Relaxed point defects in ScSbSe3 (Pnma)

Each is one defect in a periodic cell, named by the atoms that it adds and removes. Nearby atoms may have rearranged, and its site needn't be the most stable one. Unless it was free, the lattice is the bulk crystal's, which may come from another functional.

One Sb vacancy (Sb11Sc12Se36, net moment 1 μB), relaxed in r2SCAN+rVV10:
59
Lattice="-9.8172 -3.9047 0 -19.6344 -19.5233 0 -9.8172 -7.8093 13.6833" pbc="T T T"
Se -22.875 -18.517 0.316
Se -3.222 -2.905 0.343
Se -13.038 -10.723 0.372
Sc -27.954 -22.418 0.522
Sc -18.138 -14.64 0.529
Sc -8.298 -6.835 0.541
Se -19.585 -16.591 1.626
Se -9.754 -8.777 1.623
Se -9.775 -4.871 1.599
Sb -24.987 -20.502 2.066
Sb -15.152 -12.703 2.065
Sb -5.345 -4.876 2.055
Se -26.594 -22.457 2.91
Se -16.767 -14.644 2.913
Se -16.754 -10.739 2.909
Se -21.838 -18.593 3.927
Se -11.922 -6.937 3.87
Se -11.893 -10.846 3.99
Sb -30.005 -24.466 4.638
Sb -10.282 -8.867 4.805
Sb -20.221 -16.708 4.945
Se -14.706 -8.877 5.229
Se -24.609 -20.564 5.266
Se -14.76 -12.747 5.288
Sc -32.915 -26.418 6.278
Sc -23.144 -18.608 6.334
Sc -13.267 -10.841 6.383
Se -8.221 -6.85 6.353
Se -18.063 -14.748 6.537
Se -27.957 -22.672 6.876
Se -31.172 -24.491 7.065
Se -11.487 -8.832 7.172
Se -21.406 -16.708 7.28
Sc -26.112 -20.617 7.399
Sc -16.367 -12.727 7.368
Sc -6.358 -4.944 7.363
Se -24.567 -22.517 8.444
Se -24.727 -18.585 8.508
Se -14.872 -10.794 8.491
Sb -9.596 -6.637 8.562
Se -28.058 -23.694 9.036
Sb -19.072 -14.668 9.055
Se -17.717 -12.513 9.676
Se -27.03 -20.172 9.882
Se -22.484 -20.466 10.779
Se -22.494 -16.586 10.797
Se -12.659 -8.782 10.767
Sb -33.879 -26.335 11.624
Sb -24.085 -18.531 11.71
Sb -14.255 -10.729 11.679
Se -29.441 -26.304 12.051
Se -29.423 -22.412 12.066
Se -19.647 -14.615 12.098
Sc -30.885 -24.361 13.142
Sc -11.289 -8.733 13.127
Sc -21.087 -16.605 13.153
Se -35.976 -28.298 13.368
Se -26.14 -20.49 13.381
Se -16.352 -12.68 13.361
